Relaxed structures: Cmcm Nb2B3(010) on R-3m RbHoS2(11-20)

10 cells of Nb2B3(010) on 2 of RbHoS2(11-20), with [10-1] along [2-201]; the film is strained by +4.8% and −2.0% in the plane and −0.5% along its normal. The learned potential PET-MAD placed the film on the substrate, for up to three pairs of terminations. DFT then relaxed up to 6 Å on each side of the interface, with the rest of the substrate held and the rest of the film rigid, and the same atoms of each slab alone.

The interface (120 B, 18 Ho, 80 Nb, 18 Rb and 36 S atoms), relaxed in r2SCAN+rVV10:
272
Lattice="-4.6448 7.6049 0 -9.2895 -7.6049 0 0 0 50.4" pbc="T T F"
Rb -9.289 -7.603 7.018
Rb -6.966 0.002 7.018
S -6.796 -5.21 7.302
S -9.455 -2.39 7.302
S -4.474 2.395 7.302
S -7.133 5.215 7.302
Ho -11.61 -3.799 7.719
Ho -4.643 -3.799 7.719
Ho -8.127 -3.8 9.234
Ho -5.805 3.805 9.234
Rb -10.449 0.002 9.274
Rb -3.482 0.001 9.274
S -10.4 -5.357 9.414
S -5.855 -2.243 9.414
S -8.078 2.247 9.414
S -3.532 5.362 9.414
S -6.96 -5.256 11.387
S -9.295 -2.348 11.388
Rb -13.931 -0.001 11.428
Rb -6.964 -0.001 11.428
S -4.637 2.349 11.387
S -6.972 5.257 11.388
Ho -4.644 -3.801 11.465
Ho -2.322 3.804 11.465
S -10.451 -5.267 13.435
Ho -8.128 -3.802 13.435
S -5.806 -2.338 13.435
Rb -10.451 0 13.435
Rb -3.484 0 13.435
S -8.128 2.338 13.435
Ho -5.806 3.802 13.435
S -3.484 5.267 13.435
S -6.967 -5.267 15.446
Ho -4.645 -3.802 15.446
S -9.29 -2.338 15.446
Rb -6.967 0 15.446
Rb 0 0 15.446
S -4.645 2.338 15.446
Ho -2.322 3.802 15.446
S -6.967 5.267 15.446
S -10.451 -5.267 17.457
Ho -8.128 -3.802 17.457
S -5.806 -2.338 17.457
Rb -10.451 0 17.457
Rb -3.484 0 17.457
S -8.128 2.338 17.457
Ho -5.806 3.802 17.457
S -3.484 5.267 17.457
Rb -6.974 -0.017 19.393
Ho -9.302 3.789 19.408
Rb -4.648 7.594 19.44
S -6.993 -5.275 19.503
S -9.307 -2.334 19.508
S -4.645 2.304 19.488
Ho -2.332 3.791 19.479
S -6.966 5.26 19.507
S -8.151 2.282 21.344
S -5.829 -2.346 21.371
S -10.451 -5.277 21.481
Ho -8.19 -3.789 21.526
Ho -5.792 3.737 21.497
S -3.518 5.216 21.495
Rb -3.41 -0.084 21.725
Rb -10.559 0 21.697
Rb -6.942 0.005 23.137
Ho -9.341 3.738 23.204
Rb -4.706 7.551 23.19
S -4.663 2.295 23.438
S -9.31 -2.333 23.487
Ho -2.349 3.737 23.515
S -6.947 -5.171 23.766
S -7.072 4.978 23.767
Nb -6.365 -3.626 25.936
Nb -9.597 -2.798 25.921
Nb -4.462 2.479 25.91
Nb -7.685 3.313 25.935
Nb -2.158 -1.345 25.978
Nb -5.406 -0.573 26.038
Nb -8.67 0.214 26.022
Nb -11.894 1.043 25.97
Nb -1.24 1.719 26.016
Nb -3.532 5.58 26.018
B -2.39 3.646 26.587
B -8.481 -4.706 26.7
B -4.276 -2.461 26.689
B -7.487 -1.691 26.672
B -10.761 -0.897 26.678
B -3.309 0.577 26.673
B -6.576 1.36 26.651
B -9.771 2.13 26.681
B -5.58 4.387 26.701
B -4.708 7.451 26.656
B -8.885 -6.242 27.6
B -7.971 -3.199 27.581
B -11.216 -2.445 27.583
B -3.779 -0.932 27.599
B -7.037 -0.162 27.595
B -10.28 0.608 27.594
B -2.85 2.122 27.579
B -6.09 2.871 27.575
B -9.348 3.637 27.57
B -5.176 5.923 27.604
Nb -6.8 -5.103 28.507
Nb -10.068 -4.345 28.534
Nb -5.874 -2.066 28.543
Nb -9.121 -1.306 28.527
Nb -12.39 -0.553 28.541
Nb -1.672 0.23 28.544
Nb -4.947 0.976 28.525
Nb -8.184 1.74 28.539
Nb -3.998 4.017 28.53
Nb -7.259 4.777 28.51
B -8.89 -6.244 29.417
B -7.963 -3.204 29.412
B -11.214 -2.446 29.413
B -3.777 -0.924 29.415
B -7.032 -0.164 29.418
B -10.284 0.599 29.413
B -2.851 2.12 29.411
B -6.101 2.877 29.409
B -9.352 3.639 29.411
B -5.172 5.92 29.418
B -8.425 -4.724 30.298
B -4.239 -2.447 30.302
B -7.499 -1.685 30.304
B -10.747 -0.923 30.301
B -3.316 0.598 30.301
B -6.565 1.358 30.303
B -9.821 2.12 30.301
B -2.388 3.64 30.308
B -5.638 4.398 30.298
B -4.709 7.443 30.306
Nb -6.334 -3.584 31.192
Nb -9.585 -2.824 31.192
Nb -2.154 -1.303 31.192
Nb -5.405 -0.542 31.192
Nb -8.656 0.218 31.192
Nb -11.908 0.979 31.192
Nb -1.225 1.739 31.192
Nb -4.476 2.499 31.192
Nb -7.727 3.26 31.192
Nb -3.547 5.541 31.192
B -8.425 -4.726 32.098
B -4.245 -2.444 32.098
B -7.496 -1.684 32.098
B -10.747 -0.923 32.098
B -3.316 0.598 32.098
B -6.567 1.358 32.098
B -9.818 2.119 32.098
B -2.387 3.64 32.098
B -5.638 4.4 32.098
B -4.709 7.442 32.098
B -8.891 -6.246 33.061
B -7.962 -3.204 33.061
B -11.213 -2.443 33.061
B -3.782 -0.922 33.061
B -7.033 -0.162 33.061
B -10.284 0.599 33.061
B -2.853 2.12 33.061
B -6.104 2.88 33.061
B -9.355 3.641 33.061
B -5.175 5.922 33.061
Nb -6.801 -5.105 33.782
Nb -10.052 -4.345 33.782
Nb -5.872 -2.063 33.782
Nb -9.123 -1.303 33.782
Nb -12.374 -0.542 33.782
Nb -1.691 0.218 33.782
Nb -4.943 0.979 33.782
Nb -8.194 1.739 33.782
Nb -4.014 4.021 33.782
Nb -7.265 4.781 33.782
Nb -8.892 -6.246 35.622
Nb -7.963 -3.204 35.622
Nb -11.214 -2.443 35.622
Nb -3.783 -0.923 35.622
Nb -7.034 -0.162 35.622
Nb -10.285 0.598 35.622
Nb -2.854 2.119 35.622
Nb -6.105 2.88 35.622
Nb -9.356 3.64 35.622
Nb -5.176 5.922 35.622
B -6.801 -5.106 36.342
B -10.053 -4.345 36.342
B -5.872 -2.064 36.342
B -9.124 -1.303 36.342
B -12.375 -0.543 36.342
B -1.692 0.218 36.342
B -4.944 0.978 36.342
B -8.195 1.739 36.342
B -4.015 4.02 36.342
B -7.266 4.781 36.342
B -6.335 -3.584 37.305
B -9.586 -2.824 37.305
B -2.155 -1.303 37.305
B -5.406 -0.542 37.305
B -8.658 0.218 37.305
B -11.909 0.979 37.305
B -1.226 1.739 37.305
B -4.477 2.5 37.305
B -7.729 3.26 37.305
B -3.548 5.541 37.305
Nb -8.424 -4.725 38.21
Nb -4.244 -2.444 38.21
Nb -7.495 -1.683 38.21
Nb -10.747 -0.923 38.21
Nb -3.315 0.598 38.21
Nb -6.566 1.358 38.21
Nb -9.818 2.119 38.21
Nb -2.386 3.64 38.21
Nb -5.638 4.4 38.21
Nb -4.709 7.442 38.21
B -6.335 -3.586 39.084
B -9.587 -2.826 39.084
B -2.155 -1.305 39.084
B -5.406 -0.544 39.084
B -8.658 0.216 39.084
B -11.909 0.977 39.084
B -1.226 1.737 39.084
B -4.477 2.498 39.084
B -7.729 3.258 39.084
B -3.549 5.539 39.084
B -6.798 -5.106 39.972
B -10.05 -4.346 39.972
B -5.869 -2.064 39.972
B -9.121 -1.304 39.972
B -12.372 -0.544 39.972
B -1.689 0.217 39.972
B -4.941 0.978 39.972
B -8.192 1.738 39.972
B -4.011 4.019 39.972
B -7.263 4.78 39.972
Nb -8.89 -6.248 40.855
Nb -7.961 -3.206 40.855
Nb -11.212 -2.446 40.855
Nb -3.781 -0.925 40.855
Nb -7.032 -0.164 40.855
Nb -10.283 0.596 40.855
Nb -2.852 2.117 40.855
Nb -6.103 2.878 40.855
Nb -9.354 3.638 40.855
Nb -5.174 5.919 40.855
B -6.798 -5.107 41.762
B -10.049 -4.346 41.762
B -5.869 -2.065 41.762
B -9.12 -1.304 41.762
B -12.371 -0.544 41.762
B -1.689 0.217 41.762
B -4.94 0.977 41.762
B -8.191 1.738 41.762
B -4.011 4.019 41.762
B -7.262 4.78 41.762
B -6.335 -3.587 42.696
B -9.587 -2.826 42.696
B -2.155 -1.305 42.696
B -5.406 -0.545 42.696
B -8.658 0.216 42.696
B -11.909 0.976 42.696
B -1.226 1.737 42.696
B -4.477 2.497 42.696
B -7.729 3.258 42.696
B -3.549 5.539 42.696
Nb -8.425 -4.728 43.386
Nb -4.244 -2.447 43.386
Nb -7.496 -1.686 43.386
Nb -10.747 -0.926 43.386
Nb -3.315 0.595 43.386
Nb -6.567 1.356 43.386
Nb -9.818 2.116 43.386
Nb -2.386 3.637 43.386
Nb -5.638 4.398 43.386
Nb -4.709 7.44 43.386

The strained slab of Cmcm Nb2B3(010) alone (120 B and 80 Nb atoms), relaxed in r2SCAN+rVV10:
200
Lattice="-4.6448 7.6049 0 -9.2895 -7.6049 0 0 0 30.72" pbc="T T F"
Nb -6.349 -3.603 6.659
Nb -9.601 -2.842 6.659
Nb -2.169 -1.321 6.659
Nb -5.42 -0.561 6.659
Nb -8.672 0.2 6.659
Nb -11.923 0.96 6.659
Nb -1.24 1.721 6.659
Nb -4.491 2.482 6.659
Nb -7.743 3.242 6.659
Nb -3.562 5.523 6.659
B -8.439 -4.743 7.315
B -4.259 -2.462 7.315
B -7.51 -1.701 7.315
B -10.761 -0.941 7.315
B -3.33 0.58 7.315
B -6.581 1.341 7.315
B -9.832 2.101 7.315
B -2.401 3.622 7.315
B -5.652 4.383 7.315
B -4.723 7.425 7.315
B -8.903 -6.264 8.241
B -7.974 -3.222 8.241
B -11.226 -2.462 8.241
B -3.794 -0.941 8.241
B -7.046 -0.18 8.241
B -10.297 0.58 8.241
B -2.865 2.101 8.242
B -6.117 2.862 8.241
B -9.368 3.622 8.242
B -5.188 5.904 8.241
Nb -6.813 -5.123 9.19
Nb -10.064 -4.362 9.19
Nb -5.884 -2.081 9.19
Nb -9.135 -1.32 9.19
Nb -12.387 -0.56 9.19
Nb -1.704 0.201 9.19
Nb -4.955 0.961 9.19
Nb -8.206 1.722 9.19
Nb -4.026 4.003 9.19
Nb -7.277 4.763 9.19
B -8.903 -6.264 10.072
B -7.974 -3.222 10.072
B -11.226 -2.462 10.072
B -3.794 -0.941 10.072
B -7.045 -0.18 10.072
B -10.297 0.581 10.072
B -2.865 2.102 10.072
B -6.117 2.862 10.072
B -9.368 3.622 10.072
B -5.188 5.904 10.072
B -8.439 -4.743 10.96
B -4.259 -2.462 10.96
B -7.51 -1.701 10.96
B -10.761 -0.941 10.96
B -3.33 0.58 10.96
B -6.581 1.341 10.96
B -9.832 2.101 10.96
B -2.401 3.622 10.96
B -5.652 4.383 10.96
B -4.723 7.425 10.96
Nb -6.348 -3.602 11.851
Nb -9.6 -2.842 11.851
Nb -2.168 -1.321 11.851
Nb -5.419 -0.56 11.851
Nb -8.671 0.2 11.851
Nb -11.922 0.961 11.851
Nb -1.239 1.721 11.851
Nb -4.49 2.482 11.851
Nb -7.742 3.242 11.851
Nb -3.562 5.524 11.851
B -8.439 -4.743 12.757
B -4.259 -2.462 12.757
B -7.51 -1.701 12.757
B -10.762 -0.941 12.757
B -3.33 0.58 12.757
B -6.582 1.341 12.757
B -9.833 2.101 12.757
B -2.401 3.622 12.757
B -5.652 4.383 12.757
B -4.724 7.425 12.757
B -8.905 -6.263 13.72
B -7.976 -3.221 13.72
B -11.228 -2.461 13.72
B -3.796 -0.94 13.72
B -7.047 -0.18 13.72
B -10.299 0.581 13.72
B -2.867 2.102 13.72
B -6.118 2.862 13.72
B -9.37 3.623 13.72
B -5.19 5.904 13.72
Nb -6.815 -5.123 14.442
Nb -10.066 -4.362 14.442
Nb -5.886 -2.081 14.442
Nb -9.137 -1.321 14.442
Nb -12.389 -0.56 14.442
Nb -1.706 0.201 14.442
Nb -4.957 0.961 14.442
Nb -8.208 1.721 14.442
Nb -4.028 4.003 14.442
Nb -7.279 4.763 14.442
Nb -8.906 -6.264 16.281
Nb -7.977 -3.222 16.281
Nb -11.229 -2.461 16.281
Nb -3.797 -0.94 16.281
Nb -7.048 -0.18 16.281
Nb -10.3 0.581 16.281
Nb -2.868 2.102 16.281
Nb -6.119 2.862 16.281
Nb -9.371 3.623 16.281
Nb -5.19 5.904 16.281
B -6.816 -5.123 17.002
B -10.067 -4.363 17.002
B -5.887 -2.081 17.002
B -9.138 -1.321 17.002
B -12.389 -0.56 17.002
B -1.707 0.2 17.002
B -4.958 0.961 17.002
B -8.209 1.721 17.002
B -4.029 4.003 17.002
B -7.28 4.763 17.002
B -6.349 -3.602 17.964
B -9.601 -2.841 17.964
B -2.169 -1.321 17.964
B -5.421 -0.56 17.964
B -8.672 0.2 17.964
B -11.923 0.961 17.964
B -1.24 1.721 17.964
B -4.492 2.482 17.964
B -7.743 3.242 17.964
B -3.563 5.524 17.964
Nb -8.439 -4.743 18.869
Nb -4.258 -2.462 18.869
Nb -7.51 -1.701 18.869
Nb -10.761 -0.941 18.869
Nb -3.33 0.58 18.869
Nb -6.581 1.341 18.869
Nb -9.832 2.101 18.869
Nb -2.401 3.622 18.869
Nb -5.652 4.383 18.869
Nb -4.723 7.425 18.869
B -6.35 -3.604 19.743
B -9.601 -2.844 19.743
B -2.17 -1.323 19.743
B -5.421 -0.562 19.743
B -8.672 0.198 19.743
B -11.923 0.959 19.743
B -1.24 1.719 19.743
B -4.492 2.48 19.743
B -7.743 3.24 19.743
B -3.563 5.522 19.743
B -6.813 -5.124 20.631
B -10.064 -4.364 20.631
B -5.884 -2.082 20.631
B -9.135 -1.322 20.631
B -12.386 -0.561 20.631
B -1.704 0.199 20.631
B -4.955 0.96 20.631
B -8.206 1.72 20.631
B -4.026 4.002 20.631
B -7.277 4.762 20.631
Nb -8.904 -6.266 21.515
Nb -7.975 -3.224 21.515
Nb -11.227 -2.464 21.515
Nb -3.795 -0.943 21.515
Nb -7.046 -0.182 21.515
Nb -10.298 0.578 21.515
Nb -2.866 2.099 21.515
Nb -6.117 2.86 21.515
Nb -9.369 3.62 21.515
Nb -5.188 5.902 21.515
B -6.812 -5.124 22.422
B -10.063 -4.364 22.422
B -5.883 -2.082 22.422
B -9.135 -1.322 22.422
B -12.386 -0.562 22.422
B -1.703 0.199 22.422
B -4.954 0.96 22.422
B -8.206 1.72 22.422
B -4.025 4.001 22.422
B -7.277 4.762 22.422
B -6.35 -3.604 23.355
B -9.601 -2.844 23.355
B -2.17 -1.323 23.355
B -5.421 -0.562 23.355
B -8.672 0.198 23.355
B -11.923 0.958 23.355
B -1.24 1.719 23.355
B -4.492 2.479 23.355
B -7.743 3.24 23.355
B -3.563 5.521 23.355
Nb -8.439 -4.746 24.045
Nb -4.259 -2.464 24.045
Nb -7.51 -1.704 24.045
Nb -10.761 -0.943 24.045
Nb -3.33 0.578 24.045
Nb -6.581 1.338 24.045
Nb -9.832 2.099 24.045
Nb -2.401 3.62 24.045
Nb -5.652 4.38 24.045
Nb -4.723 7.422 24.045
